Relaxed structures from a DFT study of the gas-phase protolysis Co(tmeda)Cl2 + N2H4 → Co(NH2NH)(tmeda)Cl + HCl; tmeda: tetramethylethylenediamine

They can include metastable forms and fragments. Learned potentials proposed many of the starting structures.

A free molecule (6 C, 1 Cl, 1 Co, 19 H and 4 N atoms, quartet), relaxed in ωB97X-D3(BJ):
31
pbc="F F F"
Co 0.013 -0.645 -1.069
C 2.525 0.924 -0.564
H 2.97 -0.077 -0.501
H 3.13 1.649 0.013
H 2.513 1.225 -1.62
N 1.142 0.877 -0.068
C 0.502 2.188 -0.246
H 1.037 2.968 0.329
H 0.501 2.434 -1.316
H -0.547 2.147 0.072
C 1.101 0.429 1.335
H 1.806 -0.41 1.434
H 1.444 1.232 2.017
C -0.299 -0.027 1.732
H -1.009 0.801 1.6
H -0.317 -0.303 2.803
N -0.756 -1.151 0.892
C -2.221 -1.209 0.84
H -2.658 -1.355 1.847
H -2.605 -0.281 0.396
H -2.525 -2.05 0.2
C -0.213 -2.43 1.371
H -0.493 -3.228 0.671
H -0.597 -2.666 2.382
H 0.883 -2.395 1.388
Cl 1.487 -2.264 -1.548
N -1.36 0.212 -2.009
H -2.229 -0.226 -2.303
N -0.886 1.118 -3.015
H -0.784 0.645 -3.91
H -1.556 1.87 -3.15

A free molecule (6 C, 1 Cl, 1 Co, 19 H and 4 N atoms, doublet), relaxed in ωB97X-D3(BJ):
31
pbc="F F F"
Co -0.558 0.634 0.64
C -1.75 -2.067 0.285
H -1.643 -3.13 -0.002
H -2.167 -2.008 1.3
H -2.432 -1.544 -0.396
N -0.446 -1.385 0.263
C 0.45 -2.022 1.238
H 1.405 -1.485 1.303
H 0.651 -3.078 0.975
H -0.023 -1.99 2.229
C 0.113 -1.41 -1.103
H 0.388 -2.44 -1.404
H -0.682 -1.049 -1.771
C 1.319 -0.489 -1.191
H 2.139 -0.873 -0.568
H 1.7 -0.45 -2.226
N 0.956 0.864 -0.708
C 2.096 1.512 -0.038
H 2.409 0.911 0.828
H 2.954 1.629 -0.726
H 1.779 2.496 0.33
C 0.503 1.709 -1.829
H 1.333 1.88 -2.54
H -0.349 1.235 -2.329
H 0.147 2.668 -1.432
Cl -2.508 0.968 -0.814
N -0.74 2.241 1.572
H -1.317 2.89 1.038
N -1.628 1.271 2.113
H -1.496 1.13 3.107
H -2.604 1.381 1.855

The reactants' complex (6 C, 2 Cl, 1 Co, 20 H and 4 N atoms, quartet), relaxed in ωB97X-D3(BJ):
33
pbc="F F F"
Co -0.934 -0.422 0.414
C 1.022 -0.108 2.881
H 0.144 -0.157 3.54
H 1.315 -1.132 2.626
H 1.846 0.398 3.419
N 0.666 0.629 1.66
C 0.31 2.004 2.043
H 1.175 2.51 2.514
H -0.528 1.975 2.749
H -0.031 2.582 1.177
C 1.794 0.62 0.717
H 2.626 1.252 1.086
H 2.163 -0.414 0.653
C 1.352 1.097 -0.657
H 2.22 1.167 -1.339
H 0.918 2.103 -0.582
N 0.325 0.201 -1.221
C 0.951 -0.973 -1.857
H 1.584 -0.657 -2.708
H 0.165 -1.649 -2.217
H 1.556 -1.521 -1.126
C -0.498 0.913 -2.212
H -1.213 0.207 -2.656
H 0.128 1.332 -3.021
H -1.057 1.718 -1.715
Cl -0.118 -2.512 0.984
Cl -2.5 1.22 0.796
N -2.539 -1.401 -0.675
H -3.182 -1.648 0.075
H -2.992 -0.683 -1.229
N -2.191 -2.508 -1.504
H -1.485 -3.024 -0.982
H -2.993 -3.118 -1.635
